Relaxed structures: amorphous Si71P18Ca11 oxide

A learned potential made each cell by melting and quenching, and DFT then relaxed it at 0 K.

A cell of the glass, with its volume free (Ca4O67P6Si24), relaxed in r2SCAN+rVV10:
101
Lattice="11.4096 0 0 0 11.4096 0 0 0 11.4096" pbc="T T T"
Si 2.737 4.25 0.512
Si 8.961 8.132 0.498
O 3.998 3.115 0.624
O 5.144 9.591 0.621
O 6.367 2.429 0.661
Si 9.262 3.718 0.805
O 5.784 4.83 0.79
O 2.784 10.757 0.834
O 9.537 11.243 0.785
Si 4.365 11.005 0.858
O 10.359 8.756 0.99
Si 1.575 9.731 1.113
P 5.351 3.425 1.36
O 10.431 4.666 1.53
Si 10.324 10.201 1.725
O 2.149 4.555 1.922
O 8.165 7.928 1.942
O 0.447 10.616 1.911
O 1.976 8.538 2.188
O 4.669 0.231 2.321
O 8.687 3.257 2.272
O 5.306 3.374 2.816
Si 9.971 4.067 2.993
O 9.424 9.89 3.055
P 8.32 8.775 3.258
O 6.991 9.586 3.371
O 10.97 2.912 3.587
P 2.399 8.57 3.717
O 3.401 9.794 3.713
Si 4.103 11.234 3.771
Ca 2.487 5.146 3.986
O 3.246 7.347 4.005
O 2.908 0.894 4.249
O 9.734 5.096 4.198
O 8.648 7.951 4.427
O 1.29 8.814 4.672
O 5.313 11.156 4.81
Si 6.538 10.065 4.932
Si 10.756 2.417 5.113
O 0.765 5.781 5.222
O 0.621 1.319 5.278
O 9.394 1.592 5.269
P 2.126 1.478 5.429
O 7.839 10.891 5.404
O 2.434 2.982 5.534
Si 10.689 5.291 5.574
O 6.233 8.76 5.735
Ca 4.566 7.295 6.044
O 10.807 3.678 6.109
O 3.696 5.131 6.13
Si 8.529 0.639 6.246
O 10.021 6.323 6.593
Ca 8.079 7.563 6.634
O 2.546 0.749 6.708
Si 3.217 3.833 6.846
Ca 0.539 7.726 6.764
O 7.364 1.42 7.051
O 6.179 6.411 7.206
O 3.88 9.147 7.159
O 9.646 0.044 7.261
O 4.242 2.606 7.315
O 6.978 3.94 7.676
Si 3.563 1.274 7.944
O 11.011 9.489 7.888
O 8.473 9.338 7.978
O 2.146 3.937 8.067
Si 7.365 2.499 8.248
P 9.712 10.155 8.158
O 4.516 11.391 8.188
Si 6.565 5.371 8.313
P 4.055 9.896 8.414
O 8.874 2.501 8.837
O 1.541 7.626 8.77
O 7.904 6.005 9.025
O 0.135 2.515 9.062
O 2.64 1.65 9.198
O 2.736 10.019 9.212
Si 1.67 2.977 9.309
O 6.251 2.121 9.387
O 5.152 9.303 9.369
O 5.478 5.079 9.497
Si 10.149 3.071 9.642
O 10.173 4.715 9.581
O 9.694 10.82 9.607
Si 2.022 8.601 9.879
Si 8.928 5.576 10.174
O 7.453 0.372 10.785
Si 6.22 1.384 10.818
O 1.77 3.623 10.766
O 3.323 8.116 10.767
Si 4.861 8.54 10.832
Si 8.692 10.791 10.883
Si 5.092 5.657 10.955
O 9.319 6.887 11.005
O 5.696 7.178 11.043
O 4.844 0.577 11.079
O 1.082 9.185 11.085
O 8.138 9.271 11.094
O 9.933 2.631 11.208
O 3.513 5.501 11.185
O 8.248 4.575 11.273

A cell of the glass, with its volume free (Ca4O67P6Si24), relaxed in r2SCAN+rVV10:
101
Lattice="11.4384 0 0 0 11.4384 0 0 0 11.4384" pbc="T T T"
O 3.218 0.056 0.345
Si 4.689 0.738 0.401
O 10.098 5.192 0.456
O 3.724 8.9 0.502
O 4.541 2.285 0.752
O 7.295 3.367 0.999
O 4.803 4.953 0.951
O 11.395 7.451 1.042
O 6.134 8.003 1.099
O 1.323 9.804 1.087
Si 2.883 10.111 1.137
O 0.748 2.559 1.302
Si 10.995 5.98 1.546
O 5.518 11.31 1.549
Si 4.432 3.572 1.705
O 0.914 5.117 1.869
Si 0.602 8.626 1.982
Si 1.394 3.656 2.299
P 7.062 3.361 2.434
O 2.992 3.622 2.415
Si 6.643 8.274 2.601
O 8.198 8.677 2.593
O 10.769 9.405 2.626
O 3.498 10.386 2.671
O 5.551 3.396 2.887
O 10.152 6.009 2.92
O 8.892 11.175 2.868
O 1.645 8.049 3.003
P 4.982 10.834 2.968
O 7.567 2.073 3.137
O 7.663 4.564 3.218
O 5.767 9.509 3.24
Si 9.327 9.639 3.232
O 10.134 2.019 3.466
O 6.46 6.946 3.521
Si 8.756 1.12 3.643
O 0.847 3.224 3.793
O 5.12 0.44 3.969
Si 7.215 5.74 4.284
P 10.974 2.827 4.506
Si 10.132 5.813 4.522
O 10.199 4.126 4.797
O 9.396 9.389 4.829
O 8.603 6.156 4.986
Ca 1.815 7.663 5.066
O 8.482 0.777 5.177
O 11.206 6.644 5.294
O 6.255 5.08 5.402
O 11.21 1.975 5.705
O 4.505 10 5.927
O 0.389 9.275 6.104
Si 10.222 9.277 6.21
O 7.547 2.897 6.307
O 2.494 3.184 6.395
O 6.255 0.478 6.526
Si 7.683 1.275 6.476
O 2.196 5.989 6.457
O 3.783 0.86 6.553
Si 6.437 4.049 6.628
P 4.896 11.152 6.726
Ca 1.021 11.427 6.69
O 5.074 3.248 6.85
Si 1.802 4.562 7.05
Si 3.73 2.418 7.089
O 9.635 7.97 7.098
O 9.83 10.565 7.136
O 0.208 4.439 7.169
O 7.18 8.606 7.407
Ca 0.152 6.719 7.648
O 8.636 1.105 7.766
Ca 10.221 2.934 7.798
O 6.946 4.834 7.938
P 8.402 8.221 8.115
O 0.307 1.407 8.314
O 4.902 10.841 8.251
Si 8.966 10.95 8.544
O 2.365 4.591 8.6
O 3.516 2.249 8.686
O 8.331 6.885 8.907
O 0.941 10.566 8.911
O 9.006 9.255 9.083
O 7.421 11.041 9.107
Si 7.748 5.391 9.217
P 0.179 0.317 9.385
Si 3.169 3.593 9.536
O 9.074 4.476 9.462
Si 5.931 10.75 9.529
O 10.095 0.066 9.645
O 11.246 6.016 9.642
O 4.551 4.302 9.932
O 11.138 3.354 10.336
Si 10.456 4.873 10.341
O 5.716 9.336 10.273
O 5.49 0.546 10.48
O 6.819 5.422 10.52
O 4.716 6.897 10.628
O 0.674 0.937 10.73
O 2.292 3.139 10.812
Si 5.241 5.39 10.885
Si 0.835 2.512 11.128
Si 5.081 8.301 11.334

A cell of the glass, with its volume free (Ca3O66P6Si24), relaxed in r2SCAN+rVV10:
99
Lattice="11.207 0 0 0 11.207 0 0 0 11.207" pbc="T T T"
O 6.298 9.866 0.047
O 11.204 6.082 0.422
Si 9.601 8.671 0.485
O 9.233 2.167 0.825
O 8.841 10.036 0.887
Si 10.853 2.257 0.953
Si 7.285 10.356 1.201
P 5.202 6.4 1.307
O 7.144 0.699 1.53
O 3.063 1.548 1.47
O 3.875 5.768 1.489
O 0.033 3.659 1.67
O 6.424 5.448 1.713
O 0.408 1.123 1.824
Si 0.215 6.905 1.796
O 10.247 8.022 1.82
Si 8.045 1.955 1.901
O 1.624 7.725 1.856
O 6.916 3.141 2.074
Si 1.929 0.746 2.314
O 1.907 10.334 2.285
O 5.41 7.58 2.377
O 6.827 9.598 2.565
P 6.999 4.505 2.81
O 0.13 5.866 3.044
Si 1.929 8.883 2.956
Si 0.375 4.257 3.136
O 8.387 4.822 3.193
P 6.569 8.231 3.228
O 8.797 1.807 3.299
O 7.773 7.396 3.359
O 1.875 3.871 3.589
O 2.255 1.254 3.82
O 3.257 8.768 3.938
O 6.04 4.542 4.017
O 10.56 3.68 4.244
O 0.936 8.565 4.283
Si 2.539 2.691 4.498
O 5.896 8.598 4.545
Si 9.514 2.492 4.561
O 4.095 3.071 4.79
Ca 8.907 6.145 5.075
O 10.276 1.247 5.234
Si 2.282 8.591 5.262
Si 5.193 4.1 5.395
O 8.342 3.144 5.48
O 4.493 5.544 5.798
O 1.785 2.528 5.925
O 2.67 7.23 6.084
Si 6.352 8.364 6.128
O 2.175 9.851 6.248
O 7.521 7.34 6.255
O 6.167 3.555 6.555
O 6.512 9.892 6.66
Si 10.048 0.798 6.773
O 1.488 4.861 6.823
P 3.943 6.632 6.776
O 4.924 7.829 6.754
O 8.957 10.784 6.873
Si 7.789 2.713 6.969
P 1.981 3.516 7.143
O 6.887 1.31 7.168
O 9.355 5.275 7.217
O 0.261 0.301 7.297
Si 7.442 10.974 7.404
O 9.296 2.029 7.494
Si 1.3 10.317 7.538
O 3.417 3.346 7.606
O 0.427 9.029 7.969
O 1.063 2.78 8.221
O 3.751 6.154 8.152
O 7.821 3.672 8.401
P 8.769 4.902 8.516
Ca 5.131 2.488 8.648
O 9.299 8.022 8.61
O 2.317 10.794 8.668
O 7.282 10.787 9.01
Si 10.844 8.229 9.083
O 6.693 8.285 9.147
O 4.733 10.017 9.098
O 7.798 5.923 9.172
O 0.326 6.757 9.184
Si 8.038 7.504 9.488
O 9.882 4.696 9.637
Si 6.202 9.75 9.649
Si 1.362 2.902 9.801
Si 3.22 9.96 9.753
O 1.347 4.528 10.119
Si 0.043 5.497 10.129
O 2.701 8.515 10.066
O 2.786 2.308 10.187
Ca 3.267 6.488 10.313
O 0.169 2.226 10.635
O 10.747 8.935 10.56
O 5.153 1.7 10.712
O 8.495 7.654 11.048
O 3.277 10.969 11.012
O 5.455 6.879 11.13
Si 3.692 1.323 11.177

A cell of the glass, with its volume free (Ca4O67P6Si24), relaxed in r2SCAN+rVV10:
101
Lattice="11.3866 0 0 0 11.3866 0 0 0 11.3866" pbc="T T T"
O 10.266 0.863 0.175
O 8.336 8.593 0.22
O 5.202 7.883 0.339
O 6.037 10.42 0.429
O 4.544 3.551 0.982
O 0.49 6.456 1.244
Si 5.582 9.116 1.282
Si 10.507 1.099 1.73
O 2.929 1.704 1.709
P 8.382 8.615 1.727
O 10.923 2.666 2.006
O 0.801 8.812 1.96
P 3.761 2.835 2.107
O 8.736 7.099 2.143
O 0.242 0.077 2.244
O 6.872 8.749 2.247
O 4.391 9.678 2.257
P 0.906 7.271 2.434
O 9.266 9.557 2.428
O 9.114 0.898 2.544
O 3.003 3.97 2.902
Si 0.688 10.089 2.94
O 9.919 4.948 3.024
O 2.198 7.029 3.085
O 4.906 2.435 3.154
Si 10.629 3.551 3.35
Si 9.628 6.51 3.359
O 11.101 7.169 3.506
Si 3.725 10.107 3.633
O 2.147 10.457 3.597
Si 8.994 1.267 4.101
O 0.66 3.645 4.146
O 11.193 9.697 4.226
O 4.315 0.091 4.349
O 9.572 2.765 4.287
Si 2.243 3.707 4.337
Si 4.45 1.678 4.524
O 7.463 1.093 4.566
O 8.768 6.766 4.715
O 3.968 8.981 4.753
O 2.915 2.247 4.869
O 9.938 0.401 5.087
Si 10.369 10.29 5.436
O 2.594 4.763 5.482
O 5.418 1.993 5.782
Si 6.958 1.509 6.049
O 9.111 9.495 6.061
Ca 2.03 0.394 6.207
Si 8.369 6.268 6.195
Si 4.173 8.875 6.328
O 9.175 4.883 6.355
O 6.788 6.081 6.471
O 7.986 2.592 6.609
O 0.123 10.325 6.627
O 4.565 7.396 6.686
O 5.272 9.934 6.831
Si 2.969 4.849 7.048
O 7.082 0.316 7.108
O 2.787 9.423 7.07
O 0.473 1.51 7.206
O 4.563 4.919 7.236
Si 8.834 3.709 7.379
Si 5.474 6.265 7.427
O 8.86 7.273 7.374
O 0.509 7.864 7.423
Si 8.84 8.865 7.54
O 2.278 6.199 7.687
O 2.411 3.587 7.876
Si 0.143 9.366 7.946
Si 6.353 10.489 7.866
O 10.264 3.218 8.009
O 7.435 9.314 8.174
O 3.046 0.165 8.253
P 11.194 2.046 8.404
P 0.949 6.687 8.386
O 11.274 5.652 8.479
O 10.033 9.327 8.548
O 7.887 4.219 8.56
P 2.783 10.113 8.56
O 1.241 10 8.94
O 5.599 6.631 8.973
O 10.185 1.04 9.057
O 5.742 11.001 9.247
O 0.808 2.502 9.513
Si 2.267 3.436 9.509
O 3.583 9.276 9.479
O 1.313 7.296 9.717
O 3.71 2.782 9.974
Si 7.85 4.077 10.183
Ca 3.572 7.141 10.329
O 7.96 0.221 10.378
Si 9.22 1.203 10.408
O 1.979 4.722 10.367
O 8.685 2.715 10.544
O 6.232 3.928 10.489
Ca 7.106 7.101 10.571
Si 6.357 0.073 10.669
O 8.546 5.344 10.829
Ca 11.194 5.513 10.819
Si 5.028 2.918 10.902
O 5.708 1.482 11.108

A cell of the glass, with its volume free (Ca4O67P6Si24), relaxed in r2SCAN+rVV10:
101
Lattice="11.2897 0 0 0 11.2897 0 0 0 11.2897" pbc="T T T"
Ca 6.275 4.809 0.028
O 6.894 10.819 0.127
O 4.579 0.794 0.516
Si 7.949 9.659 0.514
O 4.635 6.871 0.591
Si 10.924 10.469 0.836
P 10.974 2.069 0.976
Si 2.366 3.357 1.134
O 9.327 10.298 1.068
O 7.506 6.318 1.171
O 2.74 4.902 1.381
O 2.361 7.518 1.435
O 0.091 0.645 1.481
O 0.764 3.07 1.478
Si 3.455 6.338 1.634
O 0.48 9.378 1.635
O 9.693 2.453 1.761
O 7.263 8.777 1.772
O 3.131 2.286 2.046
O 11.229 6.789 1.992
Si 4.272 1.131 2.065
O 5.552 4.211 2.076
Si 1.036 7.988 2.208
P 7.508 7.312 2.252
O 5.631 1.664 2.735
O 9.789 4.767 2.934
O 3.79 11.113 2.901
O 8.877 7.34 2.979
Si 6.083 3.171 3.124
Si 9.265 3.261 3.117
O 4.005 6.3 3.148
Si 10.149 6.311 3.085
O 7.697 3.227 3.199
O 6.551 6.994 3.419
O 4.723 8.738 3.59
O 1.328 8.142 3.785
Si 5.021 7.217 3.982
Si 4.44 10.238 4.104
O 9.904 2.475 4.37
O 10.651 6.646 4.569
O 5.772 10.957 4.613
O 5.746 3.254 4.777
Si 0.875 7.16 5.022
O 3.421 9.977 5.331
O 7.871 1.021 5.351
O 3.428 2.315 5.376
O 1.929 6.092 5.428
O 7.984 9.635 5.351
O 5.061 6.812 5.543
Si 7.072 10.881 5.6
Si 9.265 1.72 5.652
P 4.679 2.935 5.853
O 1.399 11.283 6.122
O 10.296 0.527 6.165
O 0.318 8.181 6.197
O 4.308 4.377 6.349
Ca 9.11 8.089 6.278
Ca 1.845 4.092 6.409
O 10.866 4.701 6.376
O 0.645 2.305 6.693
Si 2.751 10.53 6.659
P 0.372 0.883 6.848
Si 4.828 5.858 6.832
O 9.126 2.809 6.865
O 5.372 2.171 7.045
O 6.4 11.049 7.1
P 9.881 4.188 7.349
O 8.633 5.173 7.343
O 3.743 0.163 7.499
O 6.168 5.606 7.645
O 2.196 9.37 7.64
Si 0.822 8.515 7.695
Si 5.255 0.65 7.782
O 3.628 6.4 7.753
O 7.898 8.16 8
O 0.31 0.425 8.319
O 10.813 9.263 8.299
O 2.85 3.263 8.372
Si 7.442 5.068 8.506
O 1.15 7.148 8.475
O 10.279 3.891 8.75
Si 2.598 6.643 8.973
Si 10.568 10.659 9.136
O 9.132 11.263 9.185
O 7.305 3.698 9.299
O 5.452 0.491 9.395
Ca 8.944 2.167 9.392
Si 7.478 7.767 9.443
P 3.13 3.9 9.678
O 7.729 6.155 9.695
O 2.286 5.258 9.761
O 5.865 7.849 9.757
O 3.205 7.775 9.927
O 4.533 4.246 10.062
O 8.236 8.61 10.63
O 0.014 10.408 10.571
Si 4.589 8.055 10.691
O 10.694 2.076 10.827
O 2.495 3.031 10.839
Si 5.374 11.058 10.861
O 4.593 9.634 11.059

A cell of the glass, with its volume free (Ca3O66P6Si24), relaxed in r2SCAN+rVV10:
99
Lattice="11.0809 0 0 0 11.0809 0 0 0 11.0809" pbc="T T T"
O 9.382 2.895 0.048
O 1.383 4.28 0.031
O 6.217 4.334 0.029
O 5.273 7.076 0.1
O 6.913 8.807 0.383
Si 3.092 10.038 0.54
Si 0.393 5.441 0.613
O 4.602 10.591 0.585
O 5.22 2.047 0.658
O 10.773 0.423 0.875
O 7.49 6.418 0.926
O 9.199 9.705 1.119
O 6.978 0.188 1.341
Si 6.902 4.949 1.344
Si 5.418 0.64 1.413
P 9.449 3.401 1.426
O 10.394 4.638 1.548
Si 7.65 9.784 1.479
O 1.14 6.47 1.58
O 8.09 3.966 1.935
O 2.529 9.882 2.021
Si 10.83 0.94 2.382
O 9.894 2.336 2.449
O 5.886 5.103 2.565
O 4.82 0.82 2.892
O 7.199 9.262 2.941
O 1.23 1.258 3.057
Si 1.529 6.441 3.143
O 2.279 4.997 3.405
O 2.572 7.604 3.433
Si 2.972 9.169 3.399
O 3.943 3.193 3.592
O 4.579 9.212 3.563
O 10.488 10.939 3.568
O 0.176 6.498 4.03
Si 6.079 8.799 4.008
Si 5.871 5.641 4.097
O 6.23 7.187 4.115
Si 4.628 1.758 4.215
Si 0.897 0.167 4.296
P 3.277 4.327 4.398
O 1.945 9.957 4.37
O 6.184 2.221 4.526
O 4.345 5.444 4.631
O 0.011 3.962 4.764
O 6.844 4.741 5.011
Si 11.046 5.53 5.315
O 3.764 1.228 5.4
O 8.637 2.835 5.424
Si 7.069 3.192 5.431
O 6.457 9.428 5.452
O 2.703 3.913 5.685
O 0.819 0.548 5.814
Si 10.002 3.547 5.958
O 9.691 5.215 6.19
O 10.824 8.445 6.236
O 1.103 5.997 6.362
O 3.551 8.564 6.351
O 8.352 8.002 6.545
Ca 1.687 9.595 6.64
Ca 2.084 2.051 6.796
Si 6.836 8.611 6.8
O 6.527 2.967 6.983
O 5.847 7.368 6.99
O 10.789 2.813 7.109
P 9.664 8.553 7.131
Si 4.269 7.597 7.347
O 3.473 6.174 7.476
O 9.404 10.063 7.492
Si 1.892 6.037 7.737
O 7.722 1.041 8.027
O 6.945 9.649 8.059
P 7.254 2.511 8.271
O 2.182 10.829 8.375
O 9.835 7.791 8.479
Si 8.18 10.615 8.466
O 1.781 4.644 8.607
O 1.281 7.311 8.646
O 8.376 3.377 8.651
O 4.322 8.073 8.915
Ca 10.558 2.761 9.238
O 1.662 1.985 9.286
O 6.091 2.408 9.298
P 1.523 0.489 9.495
O 11.072 0.214 9.611
O 7.292 7.147 9.575
Si 11.037 7.621 9.586
Si 2.588 4.559 10.034
O 8.744 10.628 9.96
O 3.86 3.576 10.08
Si 3.927 7.439 10.317
O 3.11 6.052 10.358
O 10.793 6.271 10.479
O 10.984 8.951 10.497
Si 5.325 3.108 10.565
O 2.177 0.048 10.845
P 6.801 7.37 10.923
Si 10.125 10.359 10.906
O 3.021 8.55 11.03
